Relaxed point defects in LaYCu6Ga4Rh4O24 (Fd-3)

Each is one defect in a periodic cell, named by the atoms that it adds and removes. Nearby atoms may have rearranged, and its site needn't be the most stable one. Unless it was free, the lattice is the bulk crystal's, which may come from another functional.

One Cu vacancy (Cu11Ga8La2O48Rh8Y2, net moment 2.9 μB), relaxed in r2SCAN:
79
Lattice="-7.3618 0 7.3618 0 -7.3618 7.3618 14.7237 14.7237 -14.7237" pbc="T T T"
O 12.887 11.636 -11.43
O 10.668 12.901 -10.441
Cu 9.204 9.204 -9.184
Cu 12.882 9.224 -9.2
O 11.64 10.617 -9.178
Cu 9.224 12.883 -9.202
O 9.207 7.953 -7.798
O 9.236 10.464 -7.794
Rh 11.043 7.364 -7.358
Ga 7.356 14.715 -7.355
Rh 7.374 11.012 -7.346
O 7.163 9.202 -6.766
O 11.467 9.224 -6.764
O 7.963 6.937 -5.55
Cu 9.204 5.541 -5.528
O 10.43 6.957 -5.505
Y 9.157 9.202 -5.521
O 7.963 11.468 -5.493
Cu 5.522 12.855 -5.498
O 7.163 9.202 -4.277
O 5.54 4.273 -4.163
O 5.526 6.797 -4.133
Ga 7.356 3.69 -3.688
Ga 3.704 7.399 -3.695
Rh 7.374 7.393 -3.697
Ga 11.048 7.355 -3.692
Rh 3.679 11.023 -3.678
Ga 7.337 11.007 -3.694
O 9.236 7.94 -3.249
O 7.803 5.505 -3.11
O 3.213 5.552 -3.108
O 6.792 3.189 -1.855
O 4.275 7.822 -1.853
O 4.275 3.221 -1.828
La 5.524 5.521 -1.84
O 6.792 7.854 -1.826
O 3.213 5.491 -0.573
O 7.803 5.538 -0.571
O 1.815 0.558 -0.484
O 1.835 3.117 -0.494
Rh 3.679 0.02 -0.003
Ga 7.337 0.036 0.013
Ga 3.704 3.644 0.014
O 3.973 1.834 0.547
O 5.526 4.246 0.452
O 5.54 6.77 0.482
O -0.483 1.822 0.57
Cu 5.522 -1.812 1.818
O 0.585 -0.468 1.83
La 1.853 1.84 1.84
O 3.112 4.163 1.82
O 3.112 -0.482 1.86
O 0.585 4.149 1.851
O 3.973 1.847 3.134
O -0.483 1.859 3.111
O -1.861 -0.621 3.266
Rh -0.009 -0.01 3.69
O 1.835 0.563 4.175
O 1.815 3.123 4.165
O 0.404 -1.875 4.284
O -0.623 -4.077 5.502
Y -1.848 -1.84 5.521
Cu 1.819 -1.84 5.521
O -3.084 0.425 5.497
O -0.623 0.396 5.541
Cu -1.841 1.818 5.519
O -4.056 -1.859 6.76
O 0.404 -1.806 6.759
Ga -3.676 -3.674 7.372
Rh -0.009 -3.671 7.353
O -1.837 -0.593 7.749
O -1.861 -3.06 7.777
Cu -1.861 -5.521 9.202
O -4.294 -3.277 9.186
Cu -5.519 -1.86 9.209
O -3.256 -5.543 10.444
Rh -3.681 -3.683 11.039
O -5.516 -4.272 11.479
Cu -5.52 -5.524 12.864
